Relaxed structures: Ba2Ga3Si

In Ba2Ga3Si, every Ga atom was replaced by Al, Zn or Ge. Each began in the structure of Ba2Ga3Si, and the atoms and the lattice relaxed within its symmetry.

Ba2Ga3Si (P-6m2), relaxed in optPBE-vdW (VASP):
{"group": "P-6m2", "cell": {"a": 4.386, "c": 10.245}, "sites": [["Ba", "2g", 0, 0, 0.2495], ["Ga", "1c", "1/3", "2/3", 0], ["Ga", "1d", "1/3", "2/3", 0.5], ["Ga", "1e", "2/3", "1/3", 0], ["Si", "1f", "2/3", "1/3", 0.5]]}

Ba2Ga3Si (P-6m2), relaxed in r2SCAN+SOC (our DFT code):
{"group": "P-6m2", "cell": {"a": 4.323, "c": 10.316}, "sites": [["Ba", "2g", 0, 0, 0.2491], ["Ga", "1c", "1/3", "2/3", 0], ["Ga", "1d", "1/3", "2/3", 0.5], ["Ga", "1e", "2/3", "1/3", 0], ["Si", "1f", "2/3", "1/3", 0.5]]}

Ba2Ga3Si (P-6m2), relaxed in HSE06 (our DFT code):
{"group": "P-6m2", "cell": {"a": 4.34, "c": 10.301}, "sites": [["Ba", "2g", 0, 0, 0.2497], ["Ga", "1c", "1/3", "2/3", 0], ["Ga", "1d", "1/3", "2/3", 0.5], ["Ga", "1e", "2/3", "1/3", 0], ["Si", "1f", "2/3", "1/3", 0.5]]}

Ba2Ga3Si (P-6m2), relaxed in HISS+SOC (our DFT code):
{"group": "P-6m2", "cell": {"a": 4.308, "c": 10.329}, "sites": [["Ba", "2g", 0, 0, 0.2494], ["Ga", "1c", "1/3", "2/3", 0], ["Ga", "1d", "1/3", "2/3", 0.5], ["Ga", "1e", "2/3", "1/3", 0], ["Si", "1f", "2/3", "1/3", 0.5]]}

Ba2Ga3Si (P-6m2), relaxed in AM05 (SIESTA):
{"group": "P-6m2", "cell": {"a": 4.328, "c": 10.052}, "sites": [["Ba", "2g", 0, 0, 0.2492], ["Ga", "1c", "1/3", "2/3", 0], ["Ga", "1d", "1/3", "2/3", 0.5], ["Ga", "1e", "2/3", "1/3", 0], ["Si", "1f", "2/3", "1/3", 0.5]]}

Ba2Al3Si (P-6m2), relaxed in PBEsol (our DFT code):
{"group": "P-6m2", "cell": {"a": 4.411, "c": 10.166}, "sites": [["Al", "1c", "1/3", "2/3", 0], ["Al", "1d", "1/3", "2/3", 0.5], ["Al", "1e", "2/3", "1/3", 0], ["Ba", "2g", 0, 0, 0.2511], ["Si", "1f", "2/3", "1/3", 0.5]]}

Ba2Al3Si (P-6m2), relaxed in optPBE-vdW (VASP):
{"group": "P-6m2", "cell": {"a": 4.457, "c": 10.385}, "sites": [["Al", "1c", "1/3", "2/3", 0], ["Al", "1d", "1/3", "2/3", 0.5], ["Al", "1e", "2/3", "1/3", 0], ["Ba", "2g", 0, 0, 0.2502], ["Si", "1f", "2/3", "1/3", 0.5]]}

Ba2Al3Si (P-6m2), relaxed in r2SCAN+SOC (our DFT code):
{"group": "P-6m2", "cell": {"a": 4.439, "c": 10.456}, "sites": [["Al", "1c", "1/3", "2/3", 0], ["Al", "1d", "1/3", "2/3", 0.5], ["Al", "1e", "2/3", "1/3", 0], ["Ba", "2g", 0, 0, 0.2504], ["Si", "1f", "2/3", "1/3", 0.5]]}

Ba2Al3Si (P-6m2), relaxed in HSE06 (our DFT code):
{"group": "P-6m2", "cell": {"a": 4.432, "c": 10.409}, "sites": [["Al", "1c", "1/3", "2/3", 0], ["Al", "1d", "1/3", "2/3", 0.5], ["Al", "1e", "2/3", "1/3", 0], ["Ba", "2g", 0, 0, 0.2505], ["Si", "1f", "2/3", "1/3", 0.5]]}

Ba2Al3Si (P-6m2), relaxed in HISS+SOC (our DFT code):
{"group": "P-6m2", "cell": {"a": 4.422, "c": 10.425}, "sites": [["Al", "1c", "1/3", "2/3", 0], ["Al", "1d", "1/3", "2/3", 0.5], ["Al", "1e", "2/3", "1/3", 0], ["Ba", "2g", 0, 0, 0.2501], ["Si", "1f", "2/3", "1/3", 0.5]]}

Ba2Al3Si (P-6m2), relaxed in AM05 (SIESTA):
{"group": "P-6m2", "cell": {"a": 4.426, "c": 10.138}, "sites": [["Al", "1c", "1/3", "2/3", 0], ["Al", "1d", "1/3", "2/3", 0.5], ["Al", "1e", "2/3", "1/3", 0], ["Ba", "2g", 0, 0, 0.2506], ["Si", "1f", "2/3", "1/3", 0.5]]}

Ba2Zn3Si (P-6m2), relaxed in PBEsol (our DFT code):
{"group": "P-6m2", "cell": {"a": 4.315, "c": 9.858}, "sites": [["Ba", "2g", 0, 0, 0.2579], ["Si", "1f", "2/3", "1/3", 0.5], ["Zn", "1c", "1/3", "2/3", 0], ["Zn", "1d", "1/3", "2/3", 0.5], ["Zn", "1e", "2/3", "1/3", 0]]}

Ba2Zn3Si (P-6m2), relaxed in optPBE-vdW (VASP):
{"group": "P-6m2", "cell": {"a": 4.43, "c": 10.021}, "sites": [["Ba", "2g", 0, 0, 0.2594], ["Si", "1f", "2/3", "1/3", 0.5], ["Zn", "1c", "1/3", "2/3", 0], ["Zn", "1d", "1/3", "2/3", 0.5], ["Zn", "1e", "2/3", "1/3", 0]]}

Ba2Zn3Si (P-6m2), relaxed in r2SCAN+SOC (our DFT code):
{"group": "P-6m2", "cell": {"a": 4.352, "c": 10.136}, "sites": [["Ba", "2g", 0, 0, 0.2597], ["Si", "1f", "2/3", "1/3", 0.5], ["Zn", "1c", "1/3", "2/3", 0], ["Zn", "1d", "1/3", "2/3", 0.5], ["Zn", "1e", "2/3", "1/3", 0]]}

Ba2Zn3Si (P-6m2), relaxed in HSE06 (our DFT code):
{"group": "P-6m2", "cell": {"a": 4.431, "c": 10.052}, "sites": [["Ba", "2g", 0, 0, 0.2606], ["Si", "1f", "2/3", "1/3", 0.5], ["Zn", "1c", "1/3", "2/3", 0], ["Zn", "1d", "1/3", "2/3", 0.5], ["Zn", "1e", "2/3", "1/3", 0]]}

Ba2Zn3Si (P-6m2), relaxed in HISS+SOC (our DFT code):
{"group": "P-6m2", "cell": {"a": 4.415, "c": 10.063}, "sites": [["Ba", "2g", 0, 0, 0.2608], ["Si", "1f", "2/3", "1/3", 0.5], ["Zn", "1c", "1/3", "2/3", 0], ["Zn", "1d", "1/3", "2/3", 0.5], ["Zn", "1e", "2/3", "1/3", 0]]}

Ba2Zn3Si (P-6m2), relaxed in AM05 (SIESTA):
{"group": "P-6m2", "cell": {"a": 4.376, "c": 9.647}, "sites": [["Ba", "2g", 0, 0, 0.2548], ["Si", "1f", "2/3", "1/3", 0.5], ["Zn", "1c", "1/3", "2/3", 0], ["Zn", "1d", "1/3", "2/3", 0.5], ["Zn", "1e", "2/3", "1/3", 0]]}

Ba2Ge3Si (P-6m2), relaxed in PBEsol (our DFT code):
{"group": "P-6m2", "cell": {"a": 4.38, "c": 9.593}, "sites": [["Ba", "2g", 0, 0, 0.252], ["Ge", "1c", "1/3", "2/3", 0], ["Ge", "1d", "1/3", "2/3", 0.5], ["Ge", "1e", "2/3", "1/3", 0], ["Si", "1f", "2/3", "1/3", 0.5]]}

Ba2Ge3Si (P-6m2), relaxed in optPBE-vdW (VASP):
{"group": "P-6m2", "cell": {"a": 4.501, "c": 9.737}, "sites": [["Ba", "2g", 0, 0, 0.2521], ["Ge", "1c", "1/3", "2/3", 0], ["Ge", "1d", "1/3", "2/3", 0.5], ["Ge", "1e", "2/3", "1/3", 0], ["Si", "1f", "2/3", "1/3", 0.5]]}

Ba2Ge3Si (P-6m2), relaxed in r2SCAN+SOC (our DFT code):
{"group": "P-6m2", "cell": {"a": 4.41, "c": 9.851}, "sites": [["Ba", "2g", 0, 0, 0.2517], ["Ge", "1c", "1/3", "2/3", 0], ["Ge", "1d", "1/3", "2/3", 0.5], ["Ge", "1e", "2/3", "1/3", 0], ["Si", "1f", "2/3", "1/3", 0.5]]}

Ba2Ge3Si (P-6m2), relaxed in HSE06 (our DFT code):
{"group": "P-6m2", "cell": {"a": 4.395, "c": 9.845}, "sites": [["Ba", "2g", 0, 0, 0.2521], ["Ge", "1c", "1/3", "2/3", 0], ["Ge", "1d", "1/3", "2/3", 0.5], ["Ge", "1e", "2/3", "1/3", 0], ["Si", "1f", "2/3", "1/3", 0.5]]}

Ba2Ge3Si (P-6m2), relaxed in HISS+SOC (our DFT code):
{"group": "P-6m2", "cell": {"a": 4.356, "c": 9.907}, "sites": [["Ba", "2g", 0, 0, 0.2519], ["Ge", "1c", "1/3", "2/3", 0], ["Ge", "1d", "1/3", "2/3", 0.5], ["Ge", "1e", "2/3", "1/3", 0], ["Si", "1f", "2/3", "1/3", 0.5]]}

Ba2Ge3Si (P-6m2), relaxed in AM05 (SIESTA):
{"group": "P-6m2", "cell": {"a": 4.431, "c": 9.588}, "sites": [["Ba", "2g", 0, 0, 0.2524], ["Ge", "1c", "1/3", "2/3", 0], ["Ge", "1d", "1/3", "2/3", 0.5], ["Ge", "1e", "2/3", "1/3", 0], ["Si", "1f", "2/3", "1/3", 0.5]]}

Ba2Al3Si (P-6m2), held on the lattice of Ba2Ga3Si, relaxed in r2SCAN (our DFT code):
{"group": "P-6m2", "cell": {"a": 4.327, "c": 10.299}, "sites": [["Al", "1c", "1/3", "2/3", 0], ["Al", "1d", "1/3", "2/3", 0.5], ["Al", "1e", "2/3", "1/3", 0], ["Ba", "2g", 0, 0, 0.2511], ["Si", "1f", "2/3", "1/3", 0.5]]}

Ba2Al3Si (P-6m2), held on the lattice of Ba2Ga3Si, relaxed in PBEsol (our DFT code):
{"group": "P-6m2", "cell": {"a": 4.298, "c": 10.072}, "sites": [["Al", "1c", "1/3", "2/3", 0], ["Al", "1d", "1/3", "2/3", 0.5], ["Al", "1e", "2/3", "1/3", 0], ["Ba", "2g", 0, 0, 0.2518], ["Si", "1f", "2/3", "1/3", 0.5]]}

Ba2Al3Si (P-6m2), held on the lattice of Ba2Ga3Si, relaxed in optPBE-vdW (VASP):
{"group": "P-6m2", "cell": {"a": 4.386, "c": 10.245}, "sites": [["Al", "1c", "1/3", "2/3", 0], ["Al", "1d", "1/3", "2/3", 0.5], ["Al", "1e", "2/3", "1/3", 0], ["Ba", "2g", 0, 0, 0.2506], ["Si", "1f", "2/3", "1/3", 0.5]]}

Ba2Al3Si (P-6m2), held on the lattice of Ba2Ga3Si, relaxed in r2SCAN+SOC (our DFT code):
{"group": "P-6m2", "cell": {"a": 4.323, "c": 10.317}, "sites": [["Al", "1c", "1/3", "2/3", 0], ["Al", "1d", "1/3", "2/3", 0.5], ["Al", "1e", "2/3", "1/3", 0], ["Ba", "2g", 0, 0, 0.2513], ["Si", "1f", "2/3", "1/3", 0.5]]}

Ba2Al3Si (P-6m2), held on the lattice of Ba2Ga3Si, relaxed in HSE06 (our DFT code):
{"group": "P-6m2", "cell": {"a": 4.341, "c": 10.299}, "sites": [["Al", "1c", "1/3", "2/3", 0], ["Al", "1d", "1/3", "2/3", 0.5], ["Al", "1e", "2/3", "1/3", 0], ["Ba", "2g", 0, 0, 0.2507], ["Si", "1f", "2/3", "1/3", 0.5]]}

Ba2Al3Si (P-6m2), held on the lattice of Ba2Ga3Si, relaxed in HISS+SOC (our DFT code):
{"group": "P-6m2", "cell": {"a": 4.308, "c": 10.331}, "sites": [["Al", "1c", "1/3", "2/3", 0], ["Al", "1d", "1/3", "2/3", 0.5], ["Al", "1e", "2/3", "1/3", 0], ["Ba", "2g", 0, 0, 0.2506], ["Si", "1f", "2/3", "1/3", 0.5]]}

Ba2Al3Si (P-6m2), held on the lattice of Ba2Ga3Si, relaxed in AM05 (SIESTA):
{"group": "P-6m2", "cell": {"a": 4.328, "c": 10.052}, "sites": [["Al", "1c", "1/3", "2/3", 0], ["Al", "1d", "1/3", "2/3", 0.5], ["Al", "1e", "2/3", "1/3", 0], ["Ba", "2g", 0, 0, 0.2511], ["Si", "1f", "2/3", "1/3", 0.5]]}
